Relaxed structures from a DFT study of one N2 molecule in amorphous ZrO2

They can include metastable forms, forms that only their symmetry keeps from distorting, and reference structures, such as a clean host or a free molecule. Many lattices were held, and may come from another functional. Learned potentials proposed many of the starting structures, and made any amorphous part.

A cell of the film with one added N2 (2 N, 72 O and 36 Zr atoms), relaxed in r2SCAN+rVV10:
110
Lattice="10.8604 0.1515 -0.11 0.1508 10.7587 0.045 -0.1126 0.0447 11.4632" pbc="T T T"
O 4.585 1.187 -0.024
O 0.146 0.507 0.331
O 2.028 2.872 0.284
O 10.031 2.984 0.321
O 10.239 8.887 0.328
Zr 10.233 5.005 0.455
Zr 6.828 5.793 0.526
Zr 8.18 9.49 0.508
Zr 3.488 7.512 0.836
O 5.998 3.862 1.218
O 7.677 7.602 1.294
O 6.694 10.616 1.3
Zr 0.83 1.91 1.552
O 1.831 8.981 1.594
Zr 4.67 10.655 1.568
O 8.509 4.899 1.783
O 10.539 6.684 1.853
O 2.704 0.841 2.127
O 9.075 10.361 2.06
O 2.835 6.319 2.289
O 0.366 3.991 2.362
Zr 10.635 8.879 2.368
O 4.333 8.724 2.519
O 6.103 6.133 2.654
O 10.206 1.801 2.961
O 7.553 2.509 3.05
Zr 7.412 0.493 3.122
O 5.278 1.108 3.113
Zr 8.459 6.564 3.081
Zr 5.987 3.97 3.249
Zr 1.21 5.705 3.233
Zr 9.345 3.569 3.424
O 4.045 3.672 3.537
O 9.173 8.352 3.62
Zr 2.465 9.062 3.63
O 0.731 10.181 3.727
Zr 3.444 1.818 3.789
O 1.031 7.64 3.918
O 6.641 9.51 3.921
Zr 5.463 7.682 4.049
O 7.725 4.795 4.164
O 10.097 5.571 4.248
O 1.552 2.283 4.433
O 3.452 10.532 4.641
O 7.36 7.144 4.795
O 8.847 10.848 4.817
Zr 10.656 0.99 4.86
O 3.558 7.885 4.953
O 1.8 5.178 5.191
O 9.563 2.783 5.279
O 5.154 6.007 5.253
Zr 8.076 9.016 5.43
O 6.125 3.454 5.521
O 3.788 1.895 5.887
Zr 6.979 5.328 5.986
O 9.806 7.993 6.047
Zr 10.691 6.128 6.201
O 5.814 8.856 6.178
Zr 4.633 10.553 6.249
Zr 2.066 3.245 6.268
Zr 3.312 6.325 6.285
O 6.07 0.898 6.729
O 0.613 1.803 6.707
O 0.531 10.177 6.684
O 8.917 4.911 6.797
O 3.716 4.378 6.878
O 1.514 6.945 7.123
Zr 5.154 2.855 7.152
Zr 9.869 3.154 7.395
O 0.656 4.321 7.376
O 7.502 6.88 7.363
O 8.203 9.625 7.469
Zr 10.329 9.071 7.68
O 6.23 4.583 7.897
O 4.429 7.023 7.927
O 3.478 10.43 7.853
O 8.821 1.528 7.993
Zr 6.146 8.094 8.103
Zr 1.322 0.572 8.237
O 2.657 2.328 8.21
O 10.145 6.668 8.314
Zr 7.2 0.574 8.613
Zr 8.104 5.469 8.939
O 5.398 1.645 8.992
O 1.036 8.615 9.062
O 9.087 3.797 9.186
O 2.746 5.387 9.152
O 5.964 9.777 9.202
O 10.682 10.727 9.24
O 0.362 2.266 9.252
Zr 1.176 6.58 9.257
Zr 4.792 5.494 9.432
N 9.057 8.36 9.396
O 6.428 6.869 9.702
Zr 4.279 10.806 9.85
Zr 2.031 3.501 9.895
O 2.157 0.14 10.119
O 4.168 3.653 10.073
Zr 9.559 1.701 10.236
N 8.333 8.089 10.196
O 7.496 2.055 10.317
O 6.571 4.577 10.333
O 8.406 10.629 10.346
O 0.585 5.016 10.502
O 8.632 5.912 10.89
Zr 5.796 2.775 10.963
O 1.894 7.509 11.006
Zr 0.937 9.524 10.988
O 4.681 6.283 11.412
O 4.198 9.389 11.402

A cell of the film (72 O and 36 Zr atoms), relaxed in r2SCAN+rVV10:
108
Lattice="10.8604 0.1515 -0.11 0.1508 10.7587 0.045 -0.1126 0.0447 11.4632" pbc="T T T"
O 2.036 2.879 0.24
O 10.183 8.825 0.188
Zr 8.152 9.258 0.311
O 0.161 0.566 0.404
O 10.07 3.074 0.383
Zr 10.339 5.099 0.464
Zr 6.911 5.751 0.518
Zr 3.542 7.514 0.79
O 6.082 3.815 1.183
O 6.701 10.438 1.172
O 7.726 7.576 1.282
Zr 4.711 10.643 1.454
Zr 0.941 1.947 1.613
O 1.795 9.007 1.581
O 8.584 4.913 1.779
O 10.582 6.724 1.863
O 9.078 10.297 1.893
O 2.831 6.269 2.148
O 2.739 0.797 2.174
Zr 10.644 8.899 2.322
O 0.446 4.023 2.392
O 4.346 8.709 2.437
O 6.182 6.106 2.651
Zr 7.456 0.429 2.963
O 5.353 1.058 2.957
O 10.28 1.794 2.971
O 7.634 2.482 3.01
Zr 8.53 6.555 3.1
Zr 6.088 3.959 3.233
Zr 1.299 5.725 3.279
Zr 9.41 3.558 3.403
O 4.18 3.579 3.564
O 9.252 8.355 3.634
Zr 2.513 9.105 3.623
O 6.718 9.452 3.817
O 0.762 10.171 3.794
Zr 3.566 1.722 3.855
O 1.093 7.662 3.887
Zr 5.501 7.713 4.073
O 7.828 4.797 4.175
O 10.187 5.607 4.272
O 1.677 2.281 4.44
O 3.647 10.443 4.694
O 8.834 10.861 4.721
O 7.426 7.139 4.784
Zr 10.618 0.96 4.885
O 3.564 7.803 4.89
O 1.898 5.188 5.217
O 9.605 2.808 5.284
O 5.232 6.015 5.282
Zr 8.103 9.025 5.373
O 6.25 3.489 5.499
O 3.859 1.883 5.95
Zr 7.065 5.381 6.001
O 9.813 7.981 6.141
O 5.886 8.816 6.125
Zr 10.779 6.172 6.196
Zr 2.145 3.22 6.294
Zr 3.448 6.344 6.368
Zr 4.698 10.498 6.454
O 6.153 0.942 6.687
O 0.654 1.782 6.69
O 0.137 10.191 6.82
O 3.787 4.37 6.935
O 9.042 4.999 6.851
Zr 5.299 2.881 7.103
O 1.602 6.924 7.176
Zr 9.895 3.177 7.393
O 0.715 4.328 7.398
O 7.56 6.906 7.388
O 8.103 9.602 7.416
O 3.137 10.501 7.76
O 6.32 4.624 7.893
Zr 10.069 9.01 7.913
O 8.736 1.6 7.975
O 4.614 7.055 7.975
Zr 1.132 0.488 8.234
O 2.679 2.293 8.305
Zr 6.398 8.213 8.297
O 10.11 6.91 8.512
O 5.444 10.008 8.498
Zr 7.209 0.497 8.561
O 5.557 1.77 8.982
Zr 8.248 5.582 8.981
O 1.013 8.787 9.034
O 0.337 2.268 9.202
O 9.098 3.802 9.232
O 2.842 5.472 9.214
Zr 1.248 6.692 9.271
Zr 4.914 5.502 9.412
O 10.335 10.696 9.449
Zr 3.95 0.195 9.689
O 6.603 6.86 9.793
O 7.564 9.457 9.825
Zr 2.121 3.555 9.862
O 2.014 0.237 10.121
O 4.259 3.686 10.133
Zr 9.643 1.865 10.3
O 6.729 4.498 10.332
O 7.621 1.452 10.513
O 0.632 5.072 10.452
Zr 5.917 2.719 10.929
O 8.743 6.036 10.918
O 1.926 7.603 10.973
Zr 0.901 9.569 11.02
O 4.157 9.464 11.22
O 4.489 1.283 11.368
O 4.781 6.317 11.403

A cell of the film with one added N2 (2 N, 72 O and 36 Zr atoms), relaxed in r2SCAN+rVV10:
110
Lattice="10.9329 -0.1221 0.1613 -0.1143 11.279 0.0718 0.1602 0.0705 10.8612" pbc="T T T"
Zr 4.085 4.74 0.118
O 5.118 10.12 0.229
O 1.695 11.142 0.186
O 4.364 2.711 0.377
Zr 10.261 4.602 0.408
O 6.114 7.676 0.398
O 10.132 1.359 0.731
O 3.64 6.706 0.702
O 2.829 8.962 0.731
N 8.312 3.247 0.825
Zr 9.538 7.794 0.933
O 1.61 2.415 1.097
O 0.951 5.552 1.132
Zr 8.872 10.952 1.111
N 7.301 2.945 1.183
O 5.853 5.166 1.234
O 8.612 5.777 1.16
O 0.498 8.306 1.234
O 7.232 0.524 1.529
Zr 4.59 8.377 1.702
O 4.729 0.777 1.931
O 8.432 9.112 1.973
Zr 1.477 9.947 2.003
O 3.425 4.475 2.074
Zr 3.394 2.28 2.233
O 10.241 3.731 2.409
Zr 0.262 1.938 2.606
O 10.427 11.046 2.667
O 2.09 0.559 2.912
O 6.021 9.301 2.865
Zr 1.559 5.044 2.998
O 9.505 7.083 3.13
Zr 6.125 0.017 3.239
O 3.134 9.303 3.201
Zr 5.24 5.084 3.308
O 4.551 7.039 3.251
O 6.993 3.93 3.401
Zr 8.677 5.091 3.432
O 1.571 7.061 3.392
O 1.813 3.075 3.621
O 4.519 3.013 3.825
O 7.102 6.452 3.751
Zr 7.7 8.407 3.84
O 0.731 9.482 3.966
O 8.113 10.711 4.185
O 4.528 0.075 4.459
O 10.829 5.245 4.45
O 3.025 5.324 4.534
O 6.796 1.293 4.657
Zr 3.124 7.504 4.674
Zr 2.609 10.86 4.742
O 10.798 1.358 4.814
Zr 10.808 7.378 4.768
Zr 10.101 10.595 4.762
O 8.7 3.944 5.179
O 9.326 8.708 5.157
Zr 6.728 3.138 5.426
O 5.433 4.792 5.385
O 6.578 9.178 5.431
Zr 3.319 3.49 5.47
O 2.597 1.375 5.916
O 1.386 7.533 6.026
O 3.28 9.253 5.984
O 4.468 7.058 6.246
O 0.823 10.695 6.171
Zr 7.323 11.182 6.224
O 1.272 3.572 6.278
Zr 10.358 4.445 6.266
O 9.551 6.375 6.447
O 4.891 2.562 6.544
Zr 0.527 1.465 6.734
O 9.338 11.183 6.734
Zr 5.345 8.761 6.911
O 7.494 1.772 6.989
O 5.369 10.975 7.011
O 7.067 4.331 7.275
O 3.506 4.633 7.326
Zr 5.398 5.548 7.367
Zr 1.562 9.104 7.353
Zr 4.093 0.994 7.468
O 9.969 2.786 7.484
O 0.247 5.472 7.849
O 7.511 9.706 7.911
O 6.348 7.258 8.054
O 10.484 8.619 8.114
O 2.584 10.758 8.106
Zr 1.775 4.258 8.333
O 2.071 2.186 8.439
Zr 8.092 3.06 8.396
Zr 9.697 6.712 8.464
Zr 9.363 10.235 8.735
O 10.825 0.512 8.801
O 4.786 9.131 8.857
O 2.14 8.425 9.182
O 8.713 4.976 9.442
O 4.465 0.746 9.451
O 5.634 5.114 9.495
O 7.053 2.151 9.745
O 0.373 3.577 9.842
O 2.618 5.371 9.802
Zr 6.602 9.121 9.771
O 8.405 7.706 9.91
Zr 3.381 10.191 9.92
Zr 1.003 1.564 10.187
O 7.84 10.739 10.181
O 10.799 6.595 10.311
Zr 7.146 5.999 10.6
O 10.054 9.73 10.717
Zr 1.966 7.225 10.836
Zr 5.842 1.097 10.945

A cell of the film with one added N2 (2 N, 72 O and 36 Zr atoms), relaxed in r2SCAN+rVV10:
110
Lattice="10.9329 -0.1221 0.1613 -0.1143 11.279 0.0718 0.1602 0.0705 10.8612" pbc="T T T"
Zr 5.73 1.044 0.171
Zr 4.073 4.724 0.187
O 1.723 11.119 0.238
O 5.133 10.068 0.292
O 4.379 2.7 0.452
Zr 10.34 4.611 0.47
O 6.141 7.622 0.488
O 10.139 1.342 0.707
O 3.666 6.697 0.76
O 2.843 8.951 0.795
Zr 9.542 7.784 1
Zr 8.873 10.946 1.131
O 1.634 2.369 1.152
O 1.029 5.585 1.156
O 5.839 5.099 1.342
O 8.62 5.617 1.284
O 0.499 8.312 1.283
O 7.162 0.361 1.561
Zr 4.602 8.36 1.757
O 4.751 0.776 2
O 8.426 9.111 2.019
O 3.393 4.457 2.137
Zr 1.482 9.939 2.064
N 7.979 2.516 2.189
Zr 3.396 2.263 2.302
O 10.455 3.806 2.418
Zr 0.282 1.917 2.674
O 10.44 11.027 2.697
N 8.755 2.092 2.871
O 6.008 9.283 2.942
O 2.095 0.544 2.972
Zr 1.497 5.017 3.042
O 9.501 7.094 3.17
Zr 6.106 -0.017 3.34
O 4.539 7.035 3.327
O 3.123 9.288 3.27
Zr 5.157 5.069 3.397
Zr 8.62 5.139 3.503
O 1.539 7.04 3.462
O 6.907 4.001 3.556
O 1.807 3.052 3.688
O 4.489 3 3.911
O 7.113 6.488 3.864
Zr 7.706 8.436 3.898
O 0.725 9.478 4.032
O 8.115 10.725 4.232
O 4.504 0.077 4.527
O 10.78 5.247 4.527
O 3.006 5.305 4.585
Zr 3.1 7.491 4.736
O 6.787 1.295 4.78
Zr 10.795 7.366 4.847
Zr 10.094 10.594 4.813
Zr 2.583 10.845 4.814
O 10.839 1.32 4.889
O 8.69 3.887 5.221
O 9.318 8.707 5.226
Zr 3.283 3.48 5.542
O 5.406 4.789 5.49
O 6.562 9.223 5.479
Zr 6.7 3.148 5.554
O 2.584 1.361 5.981
O 3.261 9.242 6.046
O 1.364 7.524 6.096
O 1.236 3.563 6.341
Zr 10.312 4.423 6.34
O 4.44 7.049 6.319
O 0.816 10.676 6.25
Zr 7.306 11.176 6.319
O 9.511 6.354 6.521
O 4.865 2.563 6.623
Zr 0.525 1.453 6.8
O 9.328 11.191 6.79
Zr 5.348 8.743 6.968
O 5.349 10.94 7.077
O 7.406 1.711 7.229
O 7.075 4.3 7.389
O 3.487 4.632 7.382
Zr 5.392 5.543 7.448
Zr 1.561 9.097 7.423
Zr 4.092 0.98 7.532
O 9.935 2.769 7.576
O 0.223 5.459 7.922
O 7.518 9.665 7.968
O 6.368 7.243 8.065
O 10.477 8.592 8.185
O 2.603 10.752 8.183
Zr 1.77 4.258 8.39
O 2.092 2.182 8.487
Zr 9.673 6.69 8.538
Zr 8.096 3.032 8.562
O 10.855 0.478 8.847
Zr 9.367 10.227 8.769
O 4.806 9.083 8.925
O 2.162 8.429 9.239
O 4.557 0.733 9.501
O 8.749 4.939 9.562
O 5.639 5.118 9.58
O 2.639 5.383 9.839
Zr 6.616 9.073 9.845
O 0.421 3.564 9.913
O 8.396 7.638 10.009
Zr 3.422 10.182 9.987
Zr 1.034 1.541 10.239
O 7.242 2.349 10.184
O 7.839 10.751 10.193
O 10.801 6.597 10.389
Zr 7.162 5.901 10.74
O 10.03 9.695 10.766
Zr 1.997 7.24 10.888

A cell of the film with one added N2 (2 N, 72 O and 36 Zr atoms), relaxed in r2SCAN+rVV10:
110
Lattice="10.9329 -0.1221 0.1613 -0.1143 11.279 0.0718 0.1602 0.0705 10.8612" pbc="T T T"
O 1.624 11.083 0.166
O 4.415 2.835 0.332
O 5.138 9.991 0.304
Zr 10.285 4.557 0.357
O 6.149 7.62 0.423
O 10.182 1.364 0.607
O 3.625 6.735 0.689
O 2.814 8.963 0.765
Zr 9.53 7.791 0.862
O 1.651 2.367 1.038
Zr 8.893 11.016 1.039
O 0.945 5.525 1.092
O 8.632 5.674 1.098
O 5.816 5.186 1.209
O 0.472 8.332 1.175
O 7.351 0.754 1.493
Zr 4.6 8.405 1.692
O 4.85 0.877 1.787
O 8.379 9.123 1.83
O 3.408 4.477 2.018
Zr 1.473 9.94 2.013
Zr 3.44 2.273 2.148
O 10.166 3.648 2.273
Zr 0.287 1.937 2.55
O 10.414 11.085 2.621
O 2.133 0.531 2.905
O 6.013 9.376 2.862
Zr 1.565 5.042 2.982
O 9.48 7.075 3.024
Zr 6.234 0.113 3.117
Zr 5.217 5.094 3.221
O 3.13 9.299 3.237
O 6.971 3.853 3.256
Zr 8.668 5.028 3.281
O 4.558 7.053 3.274
O 1.565 7.05 3.369
O 1.811 3.054 3.563
O 7.093 6.387 3.587
Zr 7.702 8.344 3.694
O 4.547 2.999 3.765
O 0.654 9.422 3.896
O 8.073 10.575 4.058
O 4.656 0.121 4.348
O 10.79 5.213 4.385
O 3.005 5.291 4.509
Zr 10.773 7.34 4.732
Zr 3.105 7.48 4.674
Zr 10.138 10.571 4.697
Zr 2.778 10.877 4.731
O 6.92 1.175 4.821
O 10.797 1.345 4.806
O 8.683 3.932 5.045
O 9.27 8.665 5.055
Zr 6.733 3.164 5.228
O 5.451 4.817 5.29
Zr 3.353 3.432 5.43
O 6.545 8.899 5.434
O 2.723 1.397 5.909
O 1.348 7.623 5.989
O 3.334 9.24 5.971
O 0.915 10.741 6.085
Zr 7.301 10.681 6.06
O 1.207 3.543 6.25
Zr 10.257 4.427 6.27
O 4.329 6.965 6.328
O 5.019 2.531 6.396
O 9.535 6.379 6.405
O 9.293 10.903 6.588
Zr 0.727 1.461 6.666
N 8.078 1.848 6.771
Zr 5.281 8.61 6.994
O 5.438 10.919 6.998
O 7.088 4.239 7.155
O 3.534 4.492 7.284
Zr 5.411 5.434 7.311
Zr 1.618 9.182 7.345
N 7.928 1.09 7.61
O 9.753 2.968 7.607
Zr 4.4 1.092 7.671
O 0.276 5.525 7.782
O 7.514 9.548 7.931
O 6.321 7.119 7.984
O 10.519 8.685 8.083
O 2.751 10.801 8.087
Zr 1.77 4.286 8.286
O 2.115 2.202 8.386
Zr 9.738 6.784 8.413
O 10.876 0.521 8.636
Zr 7.888 3.286 8.74
Zr 9.343 10.276 8.684
O 6.218 1.995 8.763
O 4.835 9.082 8.911
O 2.146 8.454 9.165
O 8.733 5.118 9.347
O 5.717 4.997 9.446
O 4.384 0.743 9.709
O 2.64 5.444 9.711
O 0.438 3.577 9.784
O 8.41 7.712 9.908
Zr 6.622 9.152 9.874
Zr 3.434 10.214 9.977
Zr 1.06 1.526 10.111
O 7.806 10.891 10.131
O 10.813 6.598 10.275
Zr 7.178 5.941 10.614
O 10.024 9.77 10.624
O 7.575 3.026 10.68
Zr 6.093 1.526 10.837
Zr 1.949 7.257 10.804
Zr 4.242 4.892 10.921

A cell of the film with one added N2 (2 N, 72 O and 36 Zr atoms), relaxed in r2SCAN+rVV10:
110
Lattice="11.0391 -0.1077 0.1213 -0.1052 10.7822 0.0279 0.1221 0.0259 10.953" pbc="T T T"
Zr 2.386 5.226 0.224
O 8.155 1.593 0.525
Zr 7.846 3.7 0.507
O 10.969 1.487 0.621
O 2.491 3.309 0.573
O 5.75 2.868 0.797
O 6.072 0.048 1.011
O 8.934 8.256 0.97
O 0.707 5.477 1.31
Zr 5.449 6.187 1.313
Zr 10.681 7.303 1.532
O 1.919 10.076 1.518
Zr 1.662 1.438 1.623
O 9.541 3.534 1.618
Zr 7.287 9.256 1.633
O 3.828 1.212 1.726
O 3.419 6.182 1.738
Zr 4.054 9.818 1.689
O 7.208 5.207 1.793
O 5.466 8.241 1.83
Zr 9.482 1.478 2.193
Zr 5.854 1.576 2.41
O 1.35 7.713 2.422
O 9.563 6.107 2.691
O 8.327 10.554 2.725
O 0.083 0.611 2.887
O 1.503 3.043 2.946
O 7.604 2.32 3.033
Zr 10.772 4.407 3.003
O 10.362 8.729 3.183
O 3.424 8.715 3.349
O 7.556 8.127 3.393
O 5.423 10.332 3.394
O 5.643 6.317 3.464
Zr 2.587 6.554 3.575
Zr 1.216 9.464 3.606
O 10.123 2.661 3.945
Zr 7.837 6.122 3.858
O 3.615 4.668 4.047
O 2.157 0.749 4.218
O 4.84 1.869 4.183
O 0.874 5.575 4.183
Zr 5.403 8.244 4.241
Zr 2.979 2.8 4.439
Zr 9.005 9.516 4.515
O 6.801 4.418 4.679
O 9.354 4.9 4.818
Zr 8.251 3.025 4.899
Zr 0.217 1.423 5.018
O 1.533 7.896 5.045
O 9.042 0.859 5.068
O 3.918 6.923 5.139
O 6.864 9.534 5.34
O -0.022 10.062 5.267
Zr 5.473 0.229 5.393
Zr 5.099 5.219 5.522
O 9.142 7.518 5.502
O 6.51 6.943 5.691
O 1.471 2.963 5.797
Zr 10.846 6.313 5.828
O 6.763 1.749 6.022
O 4.381 9.22 6.067
O 4.045 3.462 6.285
O 1.653 5.779 6.657
O 8.886 9.706 6.731
O 8.955 3.017 6.796
Zr 2.817 7.613 6.773
Zr 7.43 8.222 7.043
N 1.946 0.133 7.058
O 4.605 0.736 7.133
Zr 8.445 0.935 7.157
O 10.629 1.006 7.169
N 2.402 1.12 7.312
O 6.284 4.471 7.394
O 0.699 7.967 7.374
O 4.062 5.955 7.496
Zr 2.378 4.108 7.562
O 10.147 5.504 7.633
Zr 10.703 9.675 7.642
Zr 5.471 2.505 7.717
O 6.783 10.298 7.959
Zr 8.439 4.349 8.257
O 7.713 6.504 8.269
O 5.676 8.003 8.256
O 2.898 8.963 8.406
Zr 4.787 9.819 8.493
O 7.289 2.213 8.585
O 1.113 3.009 8.607
O 9.59 8.277 8.723
O 3.997 3.319 8.902
Zr 5.668 5.948 8.899
Zr 0.153 6.69 8.968
O 9.152 0.516 9.075
O 0.476 10.544 9.239
O 1.801 5.543 9.293
O 5.264 0.953 9.523
Zr 10.806 1.745 9.535
O 9.463 3.375 9.723
O 7.132 4.611 9.869
Zr 7.287 0.59 10.041
Zr 8.347 7.552 10.124
Zr 1.996 9.69 10.268
O 2.551 0.968 10.492
O 4.517 5.422 10.544
O 9.823 6.2 10.525
O 7.472 9.443 10.459
O 6.471 7.013 10.645
O 0.932 7.963 10.564
O 4.047 9.451 10.613
Zr 4.116 2.265 10.666

A cell of the film with one added N2 (2 N, 72 O and 36 Zr atoms), relaxed in r2SCAN+rVV10:
110
Lattice="11.0391 -0.1077 0.1213 -0.1052 10.7822 0.0279 0.1221 0.0259 10.953" pbc="T T T"
Zr 2.371 5.336 0.195
O -0.008 1.815 0.48
Zr 7.886 3.738 0.468
N 10.489 9.529 0.538
O 8.06 1.641 0.56
O 2.52 3.402 0.58
N 9.808 10.396 0.693
O 5.744 2.908 0.757
O 6.046 0.016 0.946
O 8.689 7.875 1.121
Zr 5.47 6.191 1.293
O 0.71 5.416 1.353
Zr 10.653 7.192 1.522
O 1.915 10.087 1.511
Zr 1.671 1.478 1.607
Zr 7.259 9.212 1.638
O 3.84 1.232 1.72
O 9.487 3.534 1.687
O 3.443 6.225 1.725
Zr 4.031 9.844 1.669
O 7.212 5.2 1.768
O 5.437 8.254 1.844
Zr 9.455 1.472 2.187
Zr 5.887 1.585 2.333
O 1.31 7.691 2.408
O 0.094 0.614 2.845
O 9.616 6.055 2.771
O 8.28 10.531 2.756
O 1.526 3.038 2.976
O 7.604 2.256 3.113
Zr 10.808 4.336 3.057
O 10.331 8.737 3.146
O 3.396 8.741 3.324
O 7.503 8.142 3.443
O 5.391 10.359 3.366
O 5.662 6.315 3.459
Zr 2.573 6.542 3.552
Zr 1.2 9.447 3.582
Zr 7.869 6.14 3.9
O 10.125 2.593 3.982
O 3.604 4.675 4.05
O 4.879 1.919 4.127
O 2.169 0.717 4.247
O 0.887 5.546 4.198
Zr 5.386 8.266 4.208
Zr 3.009 2.781 4.451
Zr 8.992 9.471 4.534
O 6.841 4.443 4.716
Zr 8.259 3 4.927
O 9.376 4.844 4.87
O 1.541 7.88 5.007
O 9.066 0.78 5.148
Zr 0.26 1.367 5.067
O 3.907 6.951 5.105
O 6.865 9.625 5.317
O 0.006 10.019 5.3
Zr 5.42 0.294 5.351
O 9.162 7.466 5.367
Zr 5.101 5.243 5.494
O 6.447 6.987 5.697
O 1.543 2.876 5.848
Zr 10.826 6.294 5.818
O 6.752 1.738 6.054
O 4.447 9.244 6.075
O 4.103 3.494 6.261
O 1.663 5.766 6.63
Zr 2.789 7.589 6.737
O 8.983 2.942 6.828
O 8.866 9.571 6.891
O 4.383 0.84 7.034
Zr 7.143 8.357 7.047
Zr 8.451 0.888 7.184
O 10.71 0.933 7.193
O 0.644 7.899 7.29
O 6.32 4.503 7.442
Zr 2.428 4.115 7.537
O 4.069 5.965 7.461
O 10.117 5.506 7.639
Zr 5.464 2.506 7.708
Zr 10.735 9.625 7.686
O 6.676 10.362 7.959
Zr 8.457 4.338 8.23
O 7.699 6.73 8.222
O 5.486 8.081 8.289
O 2.752 9.067 8.284
Zr 4.603 9.951 8.398
O 7.278 2.241 8.628
O 1.205 2.957 8.552
O 4.012 3.35 8.876
Zr 5.655 6.02 8.896
Zr 0.201 6.666 8.969
O 9.158 0.556 9.101
O 9.905 8.315 9.082
O 1.832 5.448 9.231
O 0.607 10.607 9.163
O 5.221 0.987 9.465
Zr 10.888 1.772 9.48
O 9.487 3.378 9.698
O 7.265 4.812 9.865
Zr 7.254 0.58 10.04
Zr 8.364 7.471 10.132
Zr 1.977 9.63 10.283
O 2.553 0.995 10.521
O 4.53 5.437 10.517
O 3.988 9.483 10.549
O 7.662 9.456 10.483
O 9.899 6.146 10.55
O 6.404 7.115 10.627
O 1.25 7.696 10.565
Zr 4.076 2.321 10.652

A cell of the film with one added N2 (2 N, 72 O and 36 Zr atoms), relaxed in r2SCAN+rVV10:
110
Lattice="11.0391 -0.1077 0.1213 -0.1052 10.7822 0.0279 0.1221 0.0259 10.953" pbc="T T T"
Zr 2.39 5.198 0.231
O 8.172 1.6 0.496
Zr 7.821 3.697 0.529
O 10.991 1.48 0.614
O 2.502 3.291 0.592
O 5.74 2.875 0.838
O 8.944 8.279 0.93
O 6.085 0.049 1.031
O 0.696 5.471 1.282
Zr 5.442 6.184 1.314
Zr 10.675 7.296 1.499
O 1.917 10.047 1.502
O 9.543 3.542 1.591
Zr 7.284 9.248 1.623
O 3.834 1.197 1.734
Zr 1.67 1.425 1.67
Zr 4.052 9.81 1.701
O 7.207 5.211 1.8
O 3.416 6.147 1.751
O 5.464 8.232 1.82
Zr 9.476 1.484 2.16
Zr 5.84 1.561 2.44
O 1.338 7.681 2.413
O 9.559 6.113 2.671
O 8.306 10.56 2.714
O 0.026 0.592 2.864
O 1.483 3.069 2.944
O 7.598 2.336 3.001
Zr 10.768 4.411 2.985
O 10.349 8.716 3.152
O 3.418 8.685 3.336
O 7.557 8.121 3.38
O 5.413 10.317 3.418
O 5.633 6.306 3.461
Zr 2.588 6.539 3.579
Zr 1.198 9.44 3.564
Zr 7.829 6.116 3.849
O 10.103 2.669 3.916
O 2.133 0.767 3.999
O 3.611 4.644 4.063
O 4.825 1.834 4.222
O 0.87 5.571 4.181
Zr 5.403 8.233 4.247
Zr 2.97 2.786 4.451
Zr 8.998 9.523 4.486
O 6.786 4.402 4.662
O 9.341 4.901 4.802
Zr 8.24 3.021 4.883
O 9.031 0.873 5.046
Zr 0.185 1.432 4.975
O 1.532 7.897 5.046
O 3.92 6.901 5.142
O -0.019 10.07 5.222
O 6.87 9.511 5.343
Zr 5.484 0.198 5.431
Zr 5.108 5.204 5.528
O 9.154 7.524 5.497
O 6.532 6.921 5.684
O 1.438 2.97 5.772
Zr 10.843 6.308 5.82
O 6.761 1.74 6.029
O 4.371 9.202 6.027
O 4.033 3.438 6.304
N 2.528 0.775 6.473
O 1.642 5.793 6.676
O 8.897 9.732 6.677
O 8.967 3.015 6.769
Zr 2.83 7.619 6.765
N 1.813 10.716 6.909
Zr 7.503 8.202 7.043
Zr 8.462 0.939 7.145
O 10.653 1 7.133
O 4.625 0.688 7.214
O 6.276 4.449 7.384
O 0.702 7.977 7.402
O 4.063 5.956 7.501
Zr 2.394 4.108 7.557
O 10.149 5.494 7.615
Zr 10.698 9.681 7.625
Zr 5.479 2.485 7.74
O 6.817 10.295 7.953
O 5.726 7.987 8.248
Zr 8.451 4.32 8.254
O 7.719 6.448 8.269
O 2.948 8.965 8.402
O 7.321 2.206 8.573
O 1.233 2.888 8.56
O 9.479 8.278 8.611
Zr 4.84 9.793 8.557
O 4.021 3.316 8.921
Zr 5.679 5.931 8.89
Zr 0.179 6.654 8.944
O 9.195 0.495 9.056
O 0.512 10.543 9.204
O 1.78 5.475 9.297
Zr 10.857 1.733 9.523
O 5.312 0.959 9.559
O 9.522 3.363 9.685
O 7.128 4.566 9.867
Zr 7.327 0.584 10.03
Zr 8.343 7.552 10.101
Zr 2.015 9.69 10.251
O 7.428 9.428 10.444
O 2.573 0.949 10.506
O 4.508 5.445 10.537
O 9.835 6.219 10.5
O 0.935 7.961 10.525
O 6.492 6.981 10.644
O 4.069 9.44 10.621
Zr 4.124 2.245 10.681
